Relaxed surfaces of BiZnCaVO6 (Pnma)

Miller indices refer to the conventional cell with roughly a = 12.1 Å, b = 5.5 Å, c = 8.5 Å. A slab's termination, or an adsorbate's site, needn't be the most stable one. Unless it was free, the lattice is the bulk crystal's, which may come from another functional.

A (100) slab (4 Bi, 4 Ca, 24 O, 4 V and 4 Zn atoms), relaxed in r2SCAN:
40
Lattice="5.5365 0 0 0 8.4867 0 0 0 28.5833" pbc="T T F"
O 4.152 3.731 7.439
V 4.152 4.341 8.914
O 4.152 6.058 8.961
O 2.776 3.77 9.887
O 5.529 3.77 9.887
Zn 1.384 2.4 10.029
Bi 4.152 8.105 10.034
Ca 1.384 5.389 10.776
O 0.082 1.231 10.947
O 2.687 1.231 10.947
O 2.801 7.11 11.403
O 5.504 7.11 11.403
Ca 4.152 2.811 11.809
Bi 1.384 0.147 12.277
Zn 4.152 6.108 12.604
O 0.019 4.589 12.69
O 2.749 4.589 12.69
O 4.152 1.111 13.549
V 1.384 4.31 13.737
O 1.384 2.675 14.215
O 4.152 6.918 14.369
V 4.152 0.066 14.846
O 1.384 5.354 15.034
O 2.787 0.346 15.893
O 5.518 0.346 15.893
Zn 1.384 1.865 15.98
Bi 4.152 4.39 16.307
Ca 1.384 7.055 16.774
O 0.033 2.867 17.181
O 2.736 2.867 17.181
O 2.85 5.474 17.636
O 5.455 5.474 17.636
Ca 4.152 1.145 17.807
Bi 1.384 3.862 18.549
Zn 4.152 6.644 18.555
O 0.007 8.014 18.696
O 2.761 8.014 18.696
O 1.384 1.815 19.622
V 1.384 0.098 19.669
O 1.384 7.974 21.144

A (101) slab (8 Bi, 8 Ca, 48 O, 8 V and 8 Zn atoms), relaxed in r2SCAN with the first 32 atoms held:
80
Lattice="5.5365 0 0 0 14.8145 0 0 0 28.241" pbc="T T F"
O 0.058 5.828 11.559
O 2.711 5.828 11.559
Zn 1.384 7.368 11.713
O 2.826 12.798 11.865
O 5.479 12.798 11.865
Ca 1.384 14.455 12.616
V 4.152 9.209 12.655
V 4.152 1.92 12.824
O 4.152 3.59 12.883
O 2.774 8.212 12.984
O 5.531 8.212 12.984
Ca 4.152 5.964 13.373
Zn 4.152 12.413 13.364
O 2.774 1.269 13.648
O 5.531 1.269 13.648
O 4.152 10.506 13.775
O 1.384 4.08 14.466
O 0.006 13.316 14.594
O 2.762 13.316 14.594
Zn 1.384 2.172 14.877
Ca 1.384 8.621 14.868
O 0.006 6.373 15.257
O 2.762 6.373 15.257
O 1.384 10.995 15.359
V 1.384 12.665 15.417
Ca 4.152 0.13 15.625
V 1.384 5.376 15.586
O 0.058 1.788 16.376
O 2.711 1.788 16.376
Zn 4.152 7.217 16.528
O 2.826 8.757 16.682
O 5.479 8.757 16.682
O 1.384 14.145 7.378
O 0.032 8.482 7.753
O 2.736 8.482 7.753
Ca 1.384 3.788 8.11
O 0.059 1.704 8.25
O 2.709 1.704 8.25
Zn 1.384 12.587 8.315
O 1.384 6.086 8.435
V 1.384 0.655 8.516
V 1.384 7.836 8.483
Ca 4.152 9.812 8.794
O 0.037 11.706 9.362
O 2.732 11.706 9.362
Zn 4.152 2.319 9.512
O 2.841 3.892 9.792
O 5.464 3.892 9.792
Bi 4.152 5.641 9.878
O 1.384 0.014 10.092
O 1.384 8.503 10.146
Bi 4.152 13.297 10.238
Bi 1.384 11.168 11.046
O 4.152 9.8 11.095
O 4.152 1.312 11.22
Bi 1.384 4.101 11.481
Bi 4.152 10.484 16.76
O 1.384 13.274 17.021
O 1.384 4.786 17.146
Bi 4.152 3.417 17.195
Bi 1.384 1.288 18.003
O 4.152 6.082 18.095
O 4.152 14.571 18.149
Bi 1.384 8.945 18.363
O 0.073 10.694 18.449
O 2.695 10.694 18.449
Zn 1.384 12.266 18.729
O 2.805 2.879 18.879
O 5.5 2.879 18.879
Ca 1.384 4.773 19.447
V 4.152 13.93 19.725
V 4.152 6.749 19.758
O 4.152 8.499 19.806
Zn 4.152 1.999 19.926
O 2.828 12.881 19.991
O 5.477 12.881 19.991
Ca 4.152 10.797 20.131
O 2.8 6.103 20.488
O 5.505 6.103 20.488
O 4.152 0.441 20.863

A (210) slab (12 Bi, 12 Ca, 72 O, 12 V and 12 Zn atoms), relaxed in r2SCAN:
120
Lattice="8.4867 0 0 0 16.4334 0 0 0 27.3966" pbc="T T F"
O 5.43 4.532 7.846
O 7.3 12.749 7.846
Zn 6.265 6.174 8.112
O 3.425 7.119 8.121
Zn 6.465 14.391 8.112
O 0.818 15.336 8.121
Ca 7.287 3.222 8.382
Ca 5.443 11.439 8.382
O 8.06 5.448 8.496
O 4.67 13.664 8.496
O 6.035 7.932 8.636
O 6.695 16.149 8.636
O 0.305 1.6 8.727
O 3.938 9.816 8.727
V 4.303 8.165 8.995
V 8.427 16.382 8.995
O 3.067 2.519 9.305
O 1.176 10.736 9.305
Bi 4.141 4.267 9.527
Bi 0.103 12.484 9.527
Bi 4.45 0.856 9.925
O 5.656 2.733 9.907
Bi 8.28 9.072 9.925
O 7.074 10.949 9.907
V 8.454 5.402 10.192
V 4.277 13.618 10.192
O 1.611 5.715 10.48
O 2.633 13.931 10.48
O 8.132 3.747 10.585
O 4.598 11.963 10.585
O 3.965 7.911 10.703
O 0.278 16.128 10.703
Ca 1.369 2.172 10.869
Ca 2.874 10.388 10.869
O 7.409 6.402 11.044
O 5.321 14.618 11.044
O 2.896 0.559 11.493
O 1.347 8.776 11.493
Zn 6.607 2.715 11.674
Zn 2.391 7.032 11.674
Zn 6.123 10.932 11.674
Zn 1.853 15.248 11.674
O 5.531 0.97 11.834
O 7.199 9.187 11.834
O 3.191 3.421 12.17
O 1.052 11.637 12.17
Ca 5.636 7.536 12.283
Ca 7.094 15.753 12.283
O 8.152 1.847 12.593
O 4.578 10.063 12.593
O 5.838 4.14 12.758
O 3.838 6.061 12.813
O 6.892 12.357 12.758
O 0.405 14.278 12.813
V 4.178 4.392 13.109
V 0.065 12.609 13.109
Bi 3.994 0.62 13.406
O 1.296 6.953 13.419
Bi 0.249 8.836 13.406
O 2.947 15.17 13.419
Bi 8.237 5.377 13.99
O 7.191 7.261 13.978
Bi 4.493 13.594 13.99
O 5.54 15.478 13.978
V 8.422 1.605 14.288
V 4.308 9.822 14.288
O 1.595 1.857 14.638
O 4.649 8.153 14.583
O 2.649 10.074 14.638
O 8.081 16.37 14.583
O 3.909 4.15 14.803
O 0.334 12.367 14.803
Ca 2.851 6.678 15.114
Ca 1.392 14.894 15.114
O 7.434 2.576 15.226
O 5.296 10.793 15.226
O 1.287 5.027 15.562
O 2.956 13.244 15.562
Zn 2.364 3.282 15.723
Zn 6.096 7.182 15.723
Zn 1.879 11.499 15.723
Zn 6.634 15.399 15.723
O 7.14 5.438 15.904
O 5.59 13.655 15.904
O 1.078 7.812 16.352
O 3.166 16.029 16.352
Ca 5.612 3.825 16.528
Ca 7.118 12.042 16.528
O 4.521 6.303 16.693
O 8.209 14.519 16.693
O 3.889 2.25 16.812
O 0.355 10.467 16.812
O 5.854 0.283 16.917
O 6.876 8.499 16.917
V 4.21 0.595 17.205
V 0.033 8.812 17.205
O 1.413 3.265 17.49
Bi 0.207 5.141 17.472
O 2.831 11.481 17.49
Bi 4.037 13.358 17.472
Bi 8.384 1.73 17.87
Bi 4.346 9.947 17.87
O 7.311 3.478 18.092
O 5.419 11.694 18.092
V 4.184 6.049 18.401
V 0.06 14.265 18.401
O 4.548 4.397 18.669
O 8.182 12.614 18.669
O 2.452 6.282 18.76
O 1.791 14.499 18.76
O 3.816 0.549 18.901
O 0.427 8.766 18.901
Ca 3.044 2.775 19.015
Ca 1.2 10.992 19.015
O 5.061 7.095 19.275
Zn 2.222 8.039 19.284
O 7.669 15.311 19.275
Zn 2.022 16.256 19.284
O 1.186 1.465 19.55
O 3.057 9.682 19.55

A (111) slab (12 Bi, 12 Ca, 72 O, 12 V and 12 Zn atoms), relaxed in r2SCAN with the first 50 atoms held:
120
Lattice="10.133 0 0 3.0251 12.9979 0 0 0 29.0672" pbc="T T F"
O 4.471 9.349 11.842
Bi 6.538 10.24 11.783
Zn 8.289 7.479 11.951
O 4.425 0.974 12.068
Ca 5.989 3.127 12.221
Ca 2.176 1.6 12.514
O 3.74 3.753 12.667
Zn 2.902 10.246 12.784
O 6.72 8.376 12.893
Bi 4.653 7.484 12.953
O 10.998 10.094 13.08
Bi 8.579 0.899 13.179
O 10.211 2.341 13.174
O 7.465 4.338 13.715
O 8.601 11.397 13.666
O 6.512 1.524 13.817
O 8.807 6.8 13.83
O 3.535 11.779 13.812
Zn 4.943 0.227 13.922
Ca 11.056 7.564 13.916
O 3.021 8.556 13.918
O 2.906 0.143 14.244
O 2.399 5.665 14.222
V 3.24 4.221 14.258
V 9.992 10.68 14.363
V 8.307 5.39 14.704
O 2.234 2.929 14.823
O 5.767 10.405 14.846
V 4.925 11.849 14.809
Zn 10.33 2.845 15.145
O 5.144 7.514 15.149
O 8.761 1.548 15.25
Ca 7.243 8.507 15.151
O 9.492 9.27 15.237
O 4.631 4.291 15.256
O 9.697 4.673 15.401
O 10.833 11.732 15.352
O 5.063 0.731 15.893
Bi 6.695 2.173 15.888
O 7.301 5.976 15.987
Bi 3.512 8.586 16.115
O 11.579 7.694 16.174
Zn 5.264 5.825 16.283
O 4.425 12.317 16.4
Ca 2.964 1.472 16.553
Ca 12.309 12.944 16.846
O 0.715 2.099 16.999
Zn 10.01 8.591 17.116
O 3.695 6.722 17.225
Bi 1.628 5.83 17.284
O 7.357 10.69 7.641
O 6.596 5.074 8.352
Ca 5.127 3.395 8.528
Zn 6.014 11.663 8.574
Bi 7.422 8.936 8.676
O 4.039 11.64 8.655
O 3.019 3.738 8.859
Bi 1.412 2.398 9.065
O 8.794 0.07 9.208
O 3.65 0.293 9.453
O 9.495 3.055 9.5
O 5.461 7.318 9.527
O 11.647 8.527 9.532
O 10.612 5.851 9.631
Ca 3.78 9.061 9.709
O 5.898 9.978 9.72
Zn 8.056 1.723 9.779
O 6.035 1.754 9.818
V 6.256 5.831 9.809
V 3.04 12.293 9.889
V 11.354 7.069 10.426
V 5.007 0.463 10.487
O 5.189 4.624 10.518
O 8.912 12.069 10.636
Zn 3.134 4.588 10.737
O 8.222 9.212 10.737
O 0.913 0.418 10.8
O 7.624 6.002 10.844
Ca 10.367 10.102 10.841
O 12.598 10.96 10.861
O 1.601 3.227 10.989
O 2.748 6.498 11.064
Bi 9.653 3.905 11.486
O 8.051 2.391 11.618
O 10.32 7.633 11.725
O 7.979 8.437 17.342
O 7.223 0.681 17.45
Bi 8.645 12.165 17.582
O 5.417 9.572 18.003
O 6.564 12.843 18.078
O 5.701 5.11 18.207
Ca 7.932 5.968 18.226
O 10.675 10.068 18.223
O 4.227 2.654 18.268
O 10.077 6.858 18.33
Zn 5.031 11.482 18.331
O 9.387 4.001 18.431
O 2.977 11.446 18.549
V 10.267 2.609 18.58
V 6.945 9.001 18.641
O 9.239 1.318 19.249
V 5.126 3.778 19.179
Zn 7.218 1.35 19.289
O 2.268 6.092 19.348
V 12.042 10.239 19.259
Ca 4.385 7.01 19.358
O 7.687 10.22 19.436
O 6.652 7.543 19.535
O 2.704 8.753 19.54
O 5.778 0.018 19.567
O 1.491 2.779 19.615
O 6.479 3.002 19.859
Bi 3.729 0.674 20.002
O 5.146 12.332 20.209
O 4.127 4.43 20.412
Bi 10.877 7.134 20.392
Zn 2.152 4.407 20.493
Ca 3.039 12.675 20.539
O 11.703 10.996 20.715
O 10.941 5.38 21.426

A (101) slab (16 Bi, 16 Ca, 96 O, 16 V and 16 Zn atoms), relaxed in r2SCAN with the first 64 atoms held:
160
Lattice="11.0731 0 0 5.5365 14.8145 0 0 0 28.241" pbc="T T F"
O 5.479 8.987 11.559
O 8.362 8.987 11.559
O 11.015 8.987 11.559
O 13.899 8.987 11.559
Zn 4.152 7.447 11.713
Zn 9.689 7.447 11.713
O 2.711 2.017 11.865
O 5.594 2.017 11.865
O 8.247 2.017 11.865
O 11.131 2.017 11.865
Ca 4.152 0.36 12.616
Ca 9.689 0.36 12.616
V 6.921 5.605 12.655
V 12.457 5.605 12.655
V 6.921 12.894 12.824
V 12.457 12.894 12.824
O 6.921 11.224 12.883
O 12.457 11.224 12.883
O 2.762 6.602 12.984
O 5.543 6.602 12.984
O 8.299 6.602 12.984
O 11.079 6.602 12.984
Zn 1.384 2.401 13.364
Zn 6.921 2.401 13.364
Ca 6.921 8.85 13.373
Ca 12.457 8.85 13.373
O 5.543 13.546 13.648
O 8.299 13.546 13.648
O 11.079 13.546 13.648
O 13.835 13.546 13.648
O 6.921 4.309 13.775
O 12.457 4.309 13.775
O 4.152 10.735 14.466
O 9.689 10.735 14.466
O 2.774 1.498 14.594
O 5.531 1.498 14.594
O 8.311 1.498 14.594
O 11.067 1.498 14.594
Ca 4.152 6.193 14.868
Ca 9.689 6.193 14.868
Zn 9.689 12.642 14.877
Zn 15.225 12.642 14.877
O 5.531 8.441 15.257
O 8.311 8.441 15.257
O 11.067 8.441 15.257
O 13.847 8.441 15.257
V 4.152 2.149 15.417
V 9.689 2.149 15.417
O 4.152 3.82 15.359
O 9.689 3.82 15.359
V 4.152 9.438 15.586
V 9.689 9.438 15.586
Ca 6.921 14.684 15.625
Ca 12.457 14.684 15.625
O 5.479 13.027 16.376
O 8.362 13.027 16.376
O 11.015 13.027 16.376
O 13.899 13.027 16.376
Zn 6.921 7.597 16.528
Zn 12.457 7.597 16.528
O 2.711 6.057 16.682
O 5.594 6.057 16.682
O 8.247 6.057 16.682
O 11.131 6.057 16.682
O 4.132 0.713 7.389
O 9.668 0.713 7.389
O 3.43 6.037 7.479
O 8.967 6.037 7.479
Ca 9.643 11.083 8.102
Ca 15.179 11.083 8.102
O 8.318 13.153 8.233
O 13.854 13.153 8.233
Zn 4.314 2.281 8.294
Zn 9.851 2.281 8.294
O 3.896 8.758 8.255
O 9.433 8.758 8.255
O 5.433 13.153 8.287
O 10.97 13.153 8.287
O 5.924 6.823 8.534
O 11.46 6.823 8.534
V 4.243 7.077 8.504
V 9.779 7.077 8.504
V 9.64 14.199 8.525
V 15.176 14.199 8.525
Ca 7.369 5.168 8.896
Ca 12.906 5.168 8.896
O 2.926 3.083 9.383
O 8.463 3.083 9.383
O 5.624 3.164 9.36
O 11.161 3.164 9.36
Zn 6.889 12.492 9.517
Zn 12.426 12.492 9.517
O 5.585 10.906 9.756
O 11.122 10.906 9.756
O 8.238 10.971 9.813
O 13.774 10.971 9.813
Bi 6.969 9.163 9.862
Bi 12.505 9.163 9.862
O 4.072 0.022 10.103
O 9.609 0.022 10.103
O 3.608 6.509 10.066
O 9.144 6.509 10.066
Bi 1.473 1.54 10.2
Bi 7.01 1.54 10.2
Bi 4.275 3.594 11.079
Bi 9.811 3.594 11.079
O 6.839 4.967 11.12
O 12.376 4.967 11.12
O 6.901 13.506 11.223
O 12.437 13.506 11.223
Bi 4.166 10.72 11.474
Bi 9.703 10.72 11.474
Bi 6.907 4.323 16.767
Bi 12.443 4.323 16.767
O 4.172 1.537 17.018
O 9.709 1.537 17.018
O 4.234 10.077 17.121
O 9.771 10.077 17.121
Bi 6.798 11.45 17.162
Bi 12.335 11.45 17.162
Bi 9.6 13.504 18.041
Bi 15.136 13.504 18.041
O 1.464 0.207 18.138
O 7.001 0.207 18.138
O 7.465 8.535 18.175
O 13.002 8.535 18.175
O 2.835 4.073 18.428
O 8.372 4.073 18.428
Bi 4.104 5.88 18.379
Bi 9.641 5.88 18.379
O 5.488 4.138 18.485
O 11.024 4.138 18.485
Zn 4.184 2.551 18.724
Zn 9.72 2.551 18.724
O 5.449 11.88 18.881
O 10.985 11.88 18.881
O 8.147 11.961 18.858
O 13.684 11.961 18.858
Ca 3.704 9.876 19.345
Ca 9.24 9.876 19.345
V 1.433 0.845 19.716
V 6.97 0.845 19.716
V 6.83 7.967 19.737
V 12.367 7.967 19.737
O 5.149 8.221 19.707
O 10.686 8.221 19.707
Zn 6.759 12.763 19.947
Zn 12.295 12.763 19.947
O 2.755 1.891 20.008
O 5.64 1.891 19.954
O 8.292 1.891 20.008
O 11.176 1.891 19.954
O 7.177 6.285 19.986
O 12.714 6.285 19.986
Ca 6.967 3.96 20.139
Ca 12.503 3.96 20.139
O 7.643 9.006 20.762
O 13.179 9.006 20.762
O 6.942 14.331 20.852
O 12.478 14.331 20.852
